Relaxed structures from a DFT study of a free-standing (010) film of 6 cation layers cut from polar orthorhombic (Pca21) ZrO2; polar axis c, with 1 HF taken up on each face per 27 Å² cell

They can include metastable forms, forms that only their symmetry keeps from distorting, and reference structures, such as a clean host or a free molecule. Many lattices were held, and may come from another functional. Learned potentials proposed many of the starting structures, and made any amorphous part.

A film (2 F, 2 H, 24 O and 12 Zr atoms), relaxed in r2SCAN+rVV10:
40
Lattice="5.0847 0 0 0 5.2732 0 0 0 29.7" pbc="T T F"
H 1.623 2.608 7.013
F 1.431 4.353 6.981
O 2.026 1.94 7.591
O 4.57 1.045 7.654
Zr 1.102 0.273 8.515
Zr 3.722 2.409 8.77
O 4.994 3.915 9.5
O 2.442 4.072 9.593
O 2.457 1.315 9.997
O 5.005 1.371 10.133
Zr 1.201 2.869 10.97
Zr 3.722 5.104 10.962
O 3.099 3.314 11.93
O 0.529 4.604 11.936
O 3.092 0.691 12.697
O 0.578 1.991 12.732
Zr 1.211 0.197 13.673
Zr 3.765 2.478 13.68
O 5.031 3.898 14.646
O 2.488 4.047 14.631
O 5.03 1.256 15.066
O 2.489 1.405 15.052
Zr 1.223 2.826 16.018
Zr 3.754 5.106 16.024
O 3.121 3.312 16.965
O 0.55 4.612 17.002
O 3.072 0.699 17.762
O 0.558 1.988 17.768
Zr 1.182 0.198 18.736
Zr 3.745 2.434 18.728
O 2.464 3.93 19.565
O 5.001 3.987 19.703
O 4.986 1.23 20.103
O 2.455 1.386 20.201
Zr 1.182 2.892 20.929
Zr 3.648 5.028 21.184
O 2.033 4.255 22.045
O 4.572 3.359 22.107
F 3.992 0.941 22.719
H 4.172 2.694 22.689

A film (2 F, 2 H, 24 O and 12 Zr atoms), relaxed in r2SCAN+rVV10:
40
Lattice="5.0847 0 0 0 5.2732 0 0 0 29.7" pbc="T T F"
H 1.664 2.589 7.008
F 1.458 4.331 6.975
O 4.613 1.029 7.645
O 2.069 1.921 7.584
Zr 1.143 0.256 8.508
Zr 3.764 2.391 8.763
O 5.037 3.897 9.495
O 2.484 4.054 9.585
O 2.501 1.297 9.99
O 5.049 1.351 10.125
Zr 1.244 2.85 10.963
Zr 3.764 5.085 10.955
O 3.141 3.297 11.924
O 0.57 4.584 11.931
O 3.134 0.675 12.688
O 0.622 1.973 12.724
Zr 1.257 0.177 13.665
Zr 3.81 2.458 13.673
O 5.075 3.876 14.646
O 2.535 4.032 14.627
O 2.534 1.387 15.049
O 5.074 1.228 15.05
Zr 1.265 2.804 16.011
Zr 3.798 5.089 16.022
O 3.145 3.301 16.972
O 0.571 4.579 17.017
O 0.576 1.949 17.723
O 3.109 0.678 17.766
Zr 1.23 0.188 18.727
Zr 3.798 2.432 18.726
O 2.487 3.951 19.582
O 5.034 3.88 19.73
O 5.077 1.234 20.073
O 2.549 1.361 20.212
Zr 3.754 5.016 20.932
Zr 1.304 2.877 21.206
O 2.804 3.752 22.105
O 0.267 4.468 22.176
F 0.95 1.618 22.68
H 0.714 5.131 22.725

A film (2 F, 2 H, 24 O and 12 Zr atoms), relaxed in r2SCAN+rVV10:
40
Lattice="5.0847 0 0 0 5.2732 0 0 0 30.2" pbc="T T F"
H 1.644 2.603 7.048
F 1.456 4.353 7.02
O 2.045 1.937 7.63
O 4.59 1.041 7.692
Zr 1.123 0.27 8.554
Zr 3.741 2.406 8.808
O 5.014 3.912 9.539
O 2.461 4.069 9.632
O 2.477 1.312 10.035
O 5.025 1.366 10.17
Zr 1.219 2.865 11.009
Zr 3.741 5.101 11
O 3.113 3.312 11.968
O 0.544 4.597 11.979
O 3.109 0.683 12.735
O 0.597 1.981 12.764
Zr 1.237 0.191 13.713
Zr 3.784 2.478 13.714
O 5.051 3.881 14.684
O 2.51 4.046 14.691
O 5.051 1.249 15.093
O 2.512 1.421 15.088
Zr 1.226 2.826 16.064
Zr 3.78 5.129 16.064
O 0.561 4.59 17.04
O 3.045 3.347 17.083
O 3.097 0.669 17.762
O 0.504 1.924 17.792
Zr 1.24 0.221 18.786
Zr 3.803 2.532 18.751
O 5.051 3.979 19.665
O 2.471 1.561 19.931
O 2.491 4.108 19.943
O 5.04 1.311 20.371
Zr 1.253 2.862 21.173
Zr 3.767 5.133 21.228
O 0.03 4.083 22.193
O 2.342 1.129 22.303
F 2.616 3.761 22.456
H 2.086 0.824 23.18
